Relaxed structures from a DFT study of an N vacancy near the interface of Si3N4 on Si(111)

They can include metastable forms and reference structures, such as a clean host or a free molecule. Learned potentials proposed many of the starting structures, and made any amorphous part.

A periodic cell (H25N82Si172, charge +3), relaxed in r2SCAN:
279
Lattice="11.5491 0 0 0 13.3358 0 -0.9832 0.6514 26.3475" pbc="T T T"
Si 1.616 3.391 0.484
Si 7.463 6.504 0.516
Si 11.161 6.678 0.479
Si 3.63 6.931 0.552
Si 1.779 10.182 0.617
Si 3.492 0.185 0.745
Si 11.21 0.309 0.719
Si 5.278 3.618 0.697
Si 5.697 10.19 0.65
Si 9.321 10.238 0.9
Si 9.35 3.38 0.973
Si 7.486 0.179 1.141
Si 1.674 5.692 1.189
Si 11.325 9.006 1.245
Si 7.491 8.863 1.397
Si 3.701 9.114 1.434
Si 5.467 5.776 1.549
Si 1.583 12.401 1.487
Si 5.473 12.393 1.514
Si 3.505 2.386 1.563
Si 7.274 2.481 1.603
Si 9.37 5.656 1.631
Si 11.346 2.417 1.711
Si 9.438 12.417 1.791
Si 1.693 5.698 3.666
Si 11.342 9.024 3.697
Si 7.465 8.993 3.787
Si 3.649 9.066 3.793
Si 3.571 2.395 3.901
Si 7.399 2.433 3.936
Si 5.525 5.757 3.898
Si 1.642 12.403 3.852
Si 5.494 12.41 3.857
Si 11.314 2.391 4.014
Si 9.378 5.716 3.952
Si 9.438 12.399 4.068
Si 1.716 7.92 4.532
Si 3.59 4.628 4.644
Si 9.428 7.966 4.619
Si 3.592 11.286 4.609
Si 7.441 11.261 4.599
Si 1.692 1.267 4.739
Si 5.508 1.291 4.702
Si 9.348 1.315 4.748
Si 7.441 4.637 4.725
Si 11.353 4.638 4.669
Si 5.545 7.974 4.673
Si 11.353 11.218 4.68
Si 1.717 7.925 6.924
Si 3.613 11.29 6.948
Si -0.23 4.615 7.028
Si 3.609 4.605 7.024
Si 5.538 7.969 7.018
Si 9.408 7.956 6.976
Si -0.214 11.284 7.015
Si 7.43 11.295 6.967
Si 1.695 1.283 7.081
Si 5.53 1.298 7.051
Si 9.356 1.294 7.091
Si 7.464 4.626 7.061
Si 1.721 10.165 7.719
Si 9.378 10.193 7.712
Si -0.201 6.841 7.763
Si 3.634 6.824 7.797
Si 7.471 6.86 7.783
Si 5.528 10.201 7.795
Si -0.237 13.526 7.842
Si 3.636 13.487 7.805
Si 1.683 3.519 7.864
Si 5.56 3.522 7.874
Si 9.386 3.508 7.875
Si 7.432 13.506 7.873
Si 1.721 10.21 10.039
Si 9.375 10.198 10.029
Si -0.194 6.827 10.108
Si 7.458 6.852 10.123
Si 5.524 10.2 10.148
Si 3.654 13.481 10.137
Si 1.667 3.526 10.235
Si 9.364 3.481 10.249
Si 3.658 6.797 10.158
Si -0.234 13.567 10.209
Si 5.599 3.52 10.259
Si 7.421 13.503 10.263
Si -0.213 9.099 10.694
Si 3.595 9.041 10.825
Si 7.479 9.084 10.841
Si 3.641 2.38 10.854
Si 9.394 5.748 10.868
Si 1.72 12.429 10.901
Si 9.401 12.386 10.889
Si 1.73 5.763 11.017
Si -0.254 2.451 11.133
Si 5.601 5.753 11.086
Si 5.506 12.37 11.104
Si 7.475 2.36 11.204
Si -0.233 9.111 12.969
Si 3.511 9.07 13.129
Si 3.645 2.377 13.151
Si 9.405 5.812 13.182
Si 7.443 9.097 13.157
Si 9.4 12.359 13.206
Si 1.695 12.515 13.241
Si 1.833 5.809 13.403
Si 5.674 5.797 13.517
Si 5.43 12.292 13.526
Si -0.293 2.573 13.565
Si 7.492 2.296 13.697
Si 9.425 8.064 13.845
Si -0.169 11.283 13.886
Si 1.58 8.083 14.045
Si 5.474 8.15 14.017
Si 7.49 11.255 14.034
Si 1.701 1.447 14.086
Si 3.77 4.534 14.073
Si -0.199 5.031 14.194
Si 3.402 11.154 14.151
Si 9.552 1.058 14.343
Si 5.327 1.161 14.338
Si 7.691 4.675 14.352
N 9.772 8.224 15.542
H 7.658 11.063 15.506
N 5.403 8.773 15.632
N 0.143 11.221 15.622
N 3.849 3.97 15.714
N 1.976 1.684 15.798
H 6.629 2.499 15.816
N -0.476 5.837 15.811
N 1.108 8.441 15.756
N 3.002 10.516 15.782
N 9.835 13.563 15.893
H 9.441 9.092 15.954
N 4.745 1.131 16.058
N 8.129 4.858 16.077
H 6.23 8.588 16.197
Si 3.473 2.322 16.309
Si -0.341 7.611 16.275
Si 1.347 10.128 16.305
H 1.552 1.016 16.452
H -0.376 3 16.628
Si 4.279 9.634 16.613
Si 9.814 4.972 16.659
Si -0.594 12.365 16.684
N 6.779 2.503 16.824
N 10.24 3.312 16.876
Si 8.753 13.287 17.225
Si 7.19 4.06 17.328
Si 4.075 4.533 17.317
N 7.02 13.024 17.297
Si 5.886 1.137 17.406
H 8.348 7.705 17.413
H 2.985 7.794 17.44
H 1.998 5.453 17.637
H 3.508 12.42 17.584
N 5.741 5.116 17.735
N 3.525 8.595 17.741
N 5.185 10.6 17.69
N 9.638 11.84 17.668
N 0.623 13.069 17.745
N 3.507 2.989 17.888
N 2.919 5.578 18.047
N -0.587 8.115 17.974
N 1.002 10.423 17.999
Si 6.616 11.454 18.089
H 0.248 0.544 18.236
N 9.719 5.738 18.177
Si 9.629 2.676 18.345
Si 9.417 7.38 18.372
N 9.282 1.019 18.454
N 3.213 12.19 18.529
N 7.783 10.226 18.583
N 8.143 3.636 18.699
Si 1.545 11.947 18.715
Si 6.127 6.28 18.944
N 6.033 7.951 18.948
N 5.11 1.403 19.044
H 10.149 5.287 18.976
Si 0.115 9.328 18.998
Si 9.195 11.092 19.128
H 0.157 3.406 19.224
Si 4.36 8.412 19.209
Si 4.441 11.173 19.204
Si 3.815 2.581 19.495
N -0.632 2.834 19.493
N 5.903 12.03 19.543
H 7.267 0.98 19.578
Si 7.347 8.908 19.636
Si 3.025 5.576 19.776
N 8.637 7.78 19.809
Si 8.626 0.572 19.985
H 1.852 1.409 19.951
N 10.38 10.12 19.97
N 3.712 7.123 20.101
Si 5.579 13.567 20.2
N 4.094 4.214 20.286
Si 7.8 4.241 20.251
N 6.626 5.547 20.345
N 1.207 8.998 20.318
N 4.159 9.783 20.251
N 8.507 12.21 20.284
N 1.492 11.963 20.45
N 2.462 2.038 20.47
N 1.514 6.091 20.549
H 9.021 7.677 20.741
Si 2.182 7.681 20.817
N 9.309 4.527 20.953
Si 10.346 3.11 21.075
N 9.103 1.782 21.155
N 7.071 9.538 21.206
N 6.777 3.327 21.306
Si 5.519 4.508 21.289
N 4.342 12.919 21.251
Si 1.34 10.474 21.363
N 6.49 0.702 21.613
Si 7.6 11.257 21.604
Si 2.753 12.49 21.628
Si 10.187 9.989 21.737
N 0.379 3.875 21.802
Si 0.69 5.537 21.941
Si 7.566 1.967 21.991
Si 3.763 9.591 22.025
Si 2.042 2.007 22.195
N 2.742 10.897 22.327
N 2.698 8.223 22.354
Si 9.409 5.073 22.531
N 0.109 10.394 22.489
N 9.007 10.996 22.494
N -0.798 6.154 22.576
Si 6.545 8.59 22.648
Si 5.461 13.08 22.565
N 2.407 13.704 22.73
N 9.616 8.592 22.755
N 5.179 5.105 22.901
N 6.421 11.727 22.868
H 2.654 5.503 23.111
N 5.032 9.331 23.084
N 0.565 1.902 23.194
N 3.324 2.721 23.239
N 8.044 5.64 23.301
N 1.722 5.868 23.304
N 9.917 3.591 23.358
Si 0.077 3.513 23.5
Si 6.439 6.28 23.467
N 7.791 1.892 23.679
Si 10.511 7.437 23.681
Si 8.862 9.812 23.747
Si 1.979 7.535 23.78
Si 3.292 1.082 23.997
Si 4.38 3.895 24.001
Si 5.913 10.508 23.993
N 4.947 13.868 24.011
N 7.259 9.412 24.091
N 0.436 8.199 24.159
Si 0.159 9.934 24.155
Si 6.326 1.519 24.551
Si 9.104 2.652 24.571
N 5.586 2.996 24.84
Si 0.57 1.69 24.894
H 3.906 8.048 24.947
N 10.127 10.152 24.855
H 1.986 11.223 24.917
Si 8.36 5.714 25.007
H 4.947 12.175 25.123
N 0.61 3.48 25.165
H 6.286 3.657 25.177
N 9.704 6.854 25.16
N 2.987 7.669 25.166
N 1.098 10.85 25.233
H 10.063 11.092 25.228
N 10.331 1.459 25.346
H 3.392 5.614 25.323
N 6.752 6.43 25.25
N 5.057 11.173 25.303
N 2.158 0.992 25.363
N 3.864 4.72 25.398
N 8.548 4.037 25.57
H 7.665 13.343 25.589
H 8.12 11.271 25.816
N 7.05 0.766 25.856

A periodic cell (H25N82Si172, charge +3), relaxed in r2SCAN:
279
Lattice="11.5491 0 0 0 13.3358 0 -0.9832 0.6514 26.3475" pbc="T T T"
Si 1.601 3.366 0.49
Si 11.164 6.7 0.486
Si 7.424 6.473 0.629
Si 3.606 6.912 0.557
Si 5.682 10.135 0.628
Si 1.782 10.179 0.648
Si 11.206 0.291 0.727
Si 3.483 0.156 0.759
Si 5.249 3.587 0.766
Si 9.308 10.207 0.899
Si 9.332 3.368 1.025
Si 7.487 0.157 1.133
Si 1.651 5.667 1.186
Si 11.319 9.004 1.262
Si 7.471 8.844 1.416
Si 3.683 9.085 1.444
Si 1.567 12.386 1.5
Si 5.47 12.354 1.477
Si 3.466 2.351 1.586
Si 7.252 2.453 1.628
Si 9.373 5.644 1.65
Si 5.406 5.748 1.59
Si 11.323 2.392 1.724
Si 9.427 12.389 1.79
Si 1.673 5.678 3.667
Si 11.325 9.008 3.713
Si 3.635 9.043 3.803
Si 7.445 8.972 3.807
Si 5.484 12.381 3.834
Si 3.549 2.37 3.922
Si 5.498 5.738 3.933
Si 1.627 12.385 3.864
Si 7.383 2.406 3.956
Si 11.302 2.368 4.029
Si 9.369 5.7 3.974
Si 9.423 12.373 4.07
Si 1.696 7.897 4.531
Si 9.407 7.949 4.629
Si 7.421 11.242 4.599
Si 3.578 11.265 4.602
Si 5.486 1.258 4.697
Si 3.56 4.604 4.653
Si 7.422 4.616 4.725
Si 11.336 4.615 4.675
Si 5.522 7.955 4.69
Si 11.335 11.201 4.686
Si 1.669 1.244 4.755
Si 9.332 1.289 4.75
Si 1.693 7.904 6.921
Si 3.595 11.273 6.944
Si 5.51 1.275 7.046
Si -0.251 4.601 7.032
Si 3.583 4.59 7.028
Si 9.379 7.94 6.986
Si 5.513 7.956 7.033
Si -0.234 11.267 7.019
Si 7.408 11.278 6.97
Si 1.675 1.265 7.093
Si 9.336 1.275 7.095
Si 7.442 4.611 7.061
Si 1.7 10.142 7.712
Si 9.357 10.179 7.714
Si -0.228 6.828 7.763
Si 3.607 6.808 7.801
Si 7.442 6.841 7.795
Si 5.505 10.189 7.805
Si -0.26 13.509 7.848
Si 3.617 13.467 7.804
Si 1.66 3.504 7.866
Si 5.535 3.503 7.86
Si 9.364 3.493 7.87
Si 7.41 13.487 7.875
Si 1.694 10.185 10.03
Si 9.349 10.187 10.03
Si -0.232 6.819 10.104
Si 7.414 6.832 10.136
Si 3.635 13.464 10.132
Si 1.645 3.519 10.23
Si 5.569 3.507 10.242
Si 9.343 3.474 10.241
Si 3.625 6.784 10.16
Si 5.496 10.195 10.16
Si -0.257 13.554 10.211
Si 7.396 13.488 10.263
Si -0.239 9.088 10.712
Si 3.619 2.364 10.847
Si 3.569 9.028 10.835
Si 7.457 9.071 10.839
Si 9.364 5.74 10.874
Si 1.702 12.402 10.879
Si 9.38 12.375 10.898
Si 1.692 5.76 11.012
Si -0.27 2.447 11.126
Si 5.556 5.726 11.105
Si 5.483 12.367 11.127
Si 7.452 2.356 11.183
Si -0.279 9.103 12.991
Si 3.609 2.359 13.137
Si 3.475 9.06 13.139
Si 7.4 9.093 13.148
Si 9.343 5.81 13.186
Si 9.374 12.357 13.214
Si 1.678 12.467 13.207
Si 1.777 5.824 13.39
Si -0.293 2.588 13.544
Si 5.588 5.749 13.538
Si 5.405 12.326 13.556
Si 7.465 2.318 13.653
Si 9.38 8.063 13.869
Si -0.185 11.279 13.897
Si 5.445 8.111 13.995
Si 7.462 11.253 14.042
Si 1.681 1.383 14.052
Si 3.66 4.493 14.105
Si 1.541 8.09 14.079
Si -0.242 5.066 14.209
Si 3.401 11.141 14.174
Si 9.56 1.091 14.307
Si 5.324 1.224 14.363
Si 7.636 4.688 14.364
H 7.646 11.047 15.51
N 9.698 8.242 15.577
N 5.406 8.719 15.608
N 0.165 11.253 15.627
N 3.558 3.906 15.708
N 1.955 1.49 15.756
H 7.067 2.248 15.813
N -0.534 5.89 15.809
N 1.051 8.456 15.787
N 3.013 10.474 15.799
N 9.879 13.629 15.858
H 9.361 9.118 15.968
N 4.775 1.244 16.08
N 8.07 4.877 16.055
H 6.163 8.382 16.2
Si 3.349 2.271 16.337
Si -0.407 7.64 16.307
Si 1.346 10.132 16.322
H 1.534 0.818 16.406
Si 9.716 5.037 16.627
Si 4.317 9.591 16.61
H -0.357 3.162 16.662
Si -0.553 12.438 16.663
N 7.106 2.347 16.826
N 10.219 3.4 16.819
N 7.058 13.067 17.242
Si 8.786 13.394 17.192
Si 7.068 4.028 17.298
Si 4.022 4.443 17.301
Si 5.948 1.195 17.389
H 3.227 7.639 17.458
H 8.204 7.832 17.491
N 5.612 4.737 17.572
N 5.236 10.598 17.643
H 3.529 12.48 17.568
H 1.955 5.393 17.711
N 9.7 11.96 17.66
N 0.675 13.087 17.741
N 3.663 8.509 17.753
N 3.281 2.906 17.914
N 10.856 8.18 18.025
N 1.016 10.423 18.015
Si 6.623 11.549 17.993
N 2.898 5.546 18.052
H 0.327 0.581 18.218
N 9.624 5.817 18.157
Si 9.589 2.775 18.281
N 9.354 1.099 18.427
Si 9.299 7.44 18.371
N 7.878 10.405 18.441
N 3.239 12.187 18.496
N 8.124 3.69 18.678
Si 1.579 11.954 18.712
H 10.236 5.428 18.866
N 5.142 1.458 19.038
Si 0.1 9.362 19.023
H 0.133 3.56 19.13
Si 4.471 11.173 19.146
Si 9.262 11.245 19.115
N 6.143 8.127 19.3
Si 4.439 8.373 19.258
N -0.64 2.969 19.407
Si 3.771 2.57 19.48
N 5.904 12.088 19.454
H 7.321 1.084 19.567
Si 7.359 9.294 19.568
Si 3.07 5.586 19.759
Si 8.693 0.69 19.943
H 1.656 1.712 19.918
N 8.512 7.825 19.943
N 10.363 10.186 19.981
N 3.714 7.135 20.147
Si 7.762 4.245 20.222
N 4.133 9.814 20.207
Si 5.602 13.592 20.175
N 4.067 4.187 20.314
N 1.183 9.002 20.341
N 8.61 12.347 20.294
N 1.538 11.951 20.445
N 2.437 1.993 20.507
N 6.618 5.533 20.495
N 1.514 6.099 20.543
Si 6.877 7.145 20.501
H 9.128 7.975 20.75
Si 2.182 7.681 20.816
Si 10.355 3.193 20.987
N 9.251 4.552 20.981
N 7.248 9.948 21.113
N 9.158 1.848 21.155
N 6.739 3.265 21.253
Si 5.489 4.449 21.275
N 4.383 12.963 21.256
Si 1.396 10.473 21.375
N 6.59 0.627 21.599
Si 2.796 12.486 21.61
Si 7.743 11.535 21.673
N 0.299 3.91 21.796
Si 10.242 10.132 21.757
Si 0.651 5.565 21.917
Si 7.595 1.972 21.973
Si 3.794 9.587 21.964
Si 2.044 1.92 22.212
Si 6.711 8.79 22.33
N 2.809 10.901 22.326
N 2.701 8.245 22.358
N 0.172 10.462 22.513
Si 9.397 5.063 22.562
N 10.7 6.199 22.557
N 9.115 11.16 22.582
Si 5.497 13.077 22.573
N 9.654 8.689 22.695
N 2.404 13.637 22.763
N 5.152 9.297 22.905
N 5.138 4.972 22.959
N 6.485 11.768 22.953
H 2.598 5.477 23.103
N 0.563 1.903 23.185
N 3.3 2.65 23.269
N 1.678 5.872 23.297
N 8.009 5.622 23.364
Si 0.068 3.513 23.495
N 9.915 3.656 23.456
Si 10.508 7.498 23.643
N 7.781 1.935 23.674
Si 6.384 5.835 23.749
Si 8.912 9.88 23.737
Si 1.979 7.539 23.769
N 7.32 9.355 23.948
Si 5.951 10.442 23.945
Si 3.287 1.015 24.027
N 4.957 13.847 24.015
Si 4.3 3.786 24.076
N 0.442 8.221 24.14
Si 0.198 9.96 24.167
Si 6.336 1.493 24.557
Si 9.1 2.667 24.605
Si 0.568 1.684 24.892
N 5.537 2.927 24.908
N 10.162 10.146 24.877
H 3.917 7.972 24.966
H 2.009 11.24 24.96
Si 8.42 5.73 25.088
N 9.697 6.916 25.144
H 4.938 12.046 25.071
N 0.629 3.464 25.163
N 2.979 7.635 25.167
H 6.181 3.582 25.348
N 1.125 10.852 25.265
N 5.049 11.045 25.261
H 10.099 11.08 25.266
N 2.142 0.958 25.376
N 10.326 1.46 25.354
N 3.852 4.68 25.446
H 3.336 5.55 25.359
N 6.727 6.347 25.352
N 8.534 4.047 25.619
H 7.706 13.339 25.591
H 8.096 11.21 25.803
N 7.09 0.762 25.855

A periodic cell (H25N82Si172, net moment 1 μB), relaxed in r2SCAN:
279
Lattice="11.5491 0 0 0 13.3358 0 -0.9832 0.6514 26.3475" pbc="T T T"
Si 1.6 3.385 0.496
Si 7.439 6.505 0.52
Si 11.141 6.676 0.488
Si 3.614 6.924 0.561
Si 1.761 10.184 0.629
Si 11.207 0.305 0.73
Si 5.268 3.606 0.708
Si 5.678 10.182 0.652
Si 3.484 0.182 0.758
Si 9.303 10.233 0.909
Si 9.336 3.381 0.98
Si 7.475 0.178 1.144
Si 1.647 5.686 1.185
Si 11.302 9.001 1.25
Si 7.463 8.856 1.39
Si 3.669 9.104 1.429
Si 5.435 5.763 1.545
Si 1.564 12.393 1.482
Si 5.458 12.383 1.506
Si 3.48 2.378 1.565
Si 7.253 2.475 1.596
Si 9.334 5.651 1.625
Si 11.313 2.408 1.712
Si 9.42 12.413 1.796
Si 1.679 5.692 3.671
Si 11.328 9.02 3.708
Si 7.45 8.988 3.79
Si 3.638 9.061 3.795
Si 3.56 2.39 3.909
Si 7.389 2.425 3.935
Si 5.512 5.749 3.901
Si 1.634 12.399 3.854
Si 5.488 12.404 3.856
Si 11.306 2.385 4.021
Si 9.365 5.709 3.952
Si 9.428 12.393 4.075
Si 1.698 7.912 4.528
Si 3.57 4.618 4.643
Si 9.404 7.955 4.616
Si 3.577 11.277 4.599
Si 7.423 11.254 4.595
Si 1.672 1.26 4.739
Si 5.488 1.283 4.694
Si 9.332 1.308 4.743
Si 7.422 4.627 4.72
Si 11.33 4.628 4.665
Si 5.524 7.962 4.669
Si 11.336 11.214 4.68
Si 1.709 7.92 6.927
Si 3.607 11.288 6.944
Si 5.523 1.293 7.049
Si -0.24 4.611 7.029
Si 3.599 4.603 7.029
Si 5.527 7.963 7.02
Si 9.396 7.95 6.98
Si -0.22 11.278 7.019
Si 7.424 11.289 6.968
Si 1.688 1.277 7.085
Si 9.348 1.29 7.092
Si 7.453 4.62 7.062
Si 1.709 10.159 7.712
Si 9.363 10.185 7.706
Si -0.217 6.832 7.758
Si 3.618 6.815 7.797
Si 7.452 6.852 7.781
Si 5.512 10.194 7.787
Si -0.252 13.519 7.839
Si 3.621 13.48 7.799
Si 1.667 3.512 7.86
Si 5.543 3.514 7.869
Si 9.37 3.501 7.871
Si 7.416 13.499 7.866
Si 1.719 10.203 10.034
Si 9.371 10.192 10.028
Si -0.202 6.824 10.108
Si 7.449 6.845 10.127
Si 5.52 10.197 10.146
Si 3.649 13.478 10.136
Si 1.662 3.521 10.237
Si 9.359 3.48 10.25
Si 3.652 6.794 10.166
Si -0.24 13.56 10.21
Si 5.592 3.517 10.262
Si 7.418 13.499 10.263
Si -0.222 9.093 10.684
Si 3.586 9.036 10.821
Si 7.467 9.078 10.835
Si 3.629 2.372 10.85
Si 9.38 5.743 10.864
Si 1.71 12.419 10.892
Si 9.389 12.379 10.883
Si 1.716 5.756 11.016
Si -0.267 2.445 11.129
Si 5.587 5.743 11.095
Si 5.494 12.367 11.101
Si 7.463 2.356 11.199
Si -0.227 9.105 12.962
Si 3.518 9.066 13.129
Si 3.639 2.372 13.151
Si 9.403 5.816 13.181
Si 7.439 9.095 13.155
Si 9.402 12.359 13.205
Si 1.693 12.502 13.236
Si 1.826 5.803 13.408
Si 5.669 5.78 13.539
Si 5.428 12.3 13.532
Si -0.297 2.572 13.569
Si 7.49 2.302 13.702
Si 9.421 8.066 13.83
Si -0.176 11.274 13.878
Si 1.579 8.076 14.034
Si 5.472 8.133 14.016
Si 7.482 11.254 14.024
Si 1.687 1.429 14.071
Si 3.746 4.521 14.084
Si -0.214 5.029 14.192
Si 3.401 11.145 14.151
Si 9.54 1.058 14.336
Si 5.319 1.167 14.342
Si 7.697 4.674 14.367
N 9.778 8.241 15.524
H 7.652 11.059 15.497
N 5.4 8.757 15.634
N 0.143 11.219 15.619
N 3.784 3.944 15.719
N 1.108 8.441 15.747
N 1.96 1.635 15.787
H 6.678 2.469 15.824
N -0.488 5.844 15.807
N 3.004 10.504 15.786
H 9.433 9.098 15.945
N 9.826 13.556 15.889
N 4.74 1.138 16.066
N 8.146 4.851 16.084
H 6.207 8.535 16.213
Si 3.439 2.302 16.315
Si -0.345 7.619 16.266
Si 1.348 10.123 16.301
H 1.539 0.962 16.435
Si 4.278 9.615 16.621
H -0.364 2.99 16.655
Si 9.829 4.963 16.685
Si -0.601 12.36 16.679
N 6.821 2.483 16.833
N 10.24 3.292 16.867
Si 8.747 13.285 17.225
Si 7.16 4.082 17.329
Si 4.047 4.509 17.327
N 7.015 13.019 17.304
Si 5.888 1.146 17.407
H 8.41 7.719 17.398
H 3.007 7.77 17.454
H 3.509 12.412 17.592
N 5.687 5.044 17.694
H 1.962 5.428 17.666
N 5.181 10.603 17.682
N 9.633 11.836 17.666
N 0.616 13.062 17.745
N 3.538 8.577 17.756
N 3.441 2.959 17.895
N -0.586 8.133 17.959
N 1.002 10.423 17.997
N 2.892 5.564 18.052
Si 6.609 11.451 18.092
H 0.245 0.542 18.229
N 9.856 5.73 18.203
Si 9.611 2.672 18.338
Si 9.437 7.354 18.381
N 9.281 1.01 18.458
N 3.21 12.179 18.535
N 7.778 10.229 18.584
N 8.148 3.641 18.697
Si 1.541 11.943 18.716
Si 6.457 6.266 18.768
N 5.101 1.407 19.046
N 6.039 7.938 18.965
Si 0.109 9.329 18.992
H 9.913 5.211 19.068
Si 9.187 11.091 19.125
H 0.107 3.459 19.217
Si 4.391 8.36 19.225
Si 4.436 11.148 19.2
Si 3.787 2.579 19.498
N -0.641 2.831 19.484
N 5.889 12.023 19.547
H 7.26 0.982 19.575
Si 7.335 8.893 19.623
Si 3.023 5.58 19.776
N 8.661 7.797 19.809
H 1.776 1.468 19.942
Si 8.616 0.571 19.986
N 10.377 10.131 19.969
N 3.668 7.129 20.125
Si 7.764 4.248 20.248
N 4.154 9.766 20.248
Si 5.567 13.565 20.197
N 4.061 4.198 20.293
N 6.588 5.528 20.316
N 1.188 9.001 20.321
N 8.498 12.21 20.281
N 2.441 2.017 20.482
N 1.481 11.962 20.451
N 1.49 6.088 20.55
H 9.022 7.677 20.748
Si 2.159 7.678 20.817
N 9.287 4.519 20.952
Si 10.33 3.109 21.063
N 9.097 1.776 21.158
N 7.07 9.533 21.2
N 6.757 3.32 21.312
Si 5.504 4.527 21.255
N 4.331 12.932 21.255
Si 1.33 10.47 21.364
N 6.491 0.689 21.611
Si 7.585 11.248 21.595
Si 2.745 12.487 21.627
Si 10.179 9.992 21.734
N 0.349 3.873 21.802
Si 0.668 5.535 21.935
Si 7.554 1.969 21.989
Si 3.75 9.579 22.013
Si 2.037 1.987 22.204
N 2.739 10.894 22.32
N 2.665 8.23 22.361
Si 9.391 5.066 22.531
N 0.099 10.396 22.494
N 8.995 10.998 22.491
N -0.82 6.153 22.576
Si 6.535 8.581 22.634
Si 5.455 13.077 22.564
N 2.396 13.685 22.747
N 9.606 8.594 22.753
N 5.161 5.1 22.894
N 6.404 11.715 22.862
H 2.629 5.497 23.115
N 5.02 9.317 23.074
N 0.559 1.899 23.198
N 3.318 2.705 23.241
N 8.029 5.633 23.303
N 1.696 5.863 23.305
N 9.902 3.59 23.367
Si 0.062 3.509 23.5
Si 6.421 6.27 23.457
N 7.789 1.879 23.678
Si 10.491 7.433 23.683
Si 8.847 9.812 23.741
Si 1.959 7.53 23.783
Si 3.285 1.071 24.008
Si 4.376 3.889 23.994
Si 5.895 10.495 23.985
N 4.943 13.86 24.013
N 7.246 9.405 24.082
N 0.415 8.195 24.163
Si 0.143 9.931 24.16
Si 6.324 1.512 24.55
Si 9.094 2.648 24.578
N 5.585 2.989 24.827
Si 0.563 1.691 24.901
H 3.892 8.017 24.948
N 10.108 10.149 24.852
H 1.972 11.207 24.925
Si 8.338 5.709 25.01
H 4.934 12.161 25.118
N 0.598 3.478 25.167
H 6.281 3.65 25.172
N 6.732 6.427 25.246
N 9.683 6.852 25.161
N 2.967 7.655 25.167
N 1.078 10.846 25.236
H 10.044 11.082 25.241
N 10.323 1.453 25.348
H 3.374 5.588 25.329
N 5.039 11.159 25.297
N 2.15 0.989 25.37
N 3.857 4.699 25.4
N 8.528 4.032 25.571
H 7.657 13.335 25.596
H 8.106 11.267 25.823
N 7.044 0.761 25.858
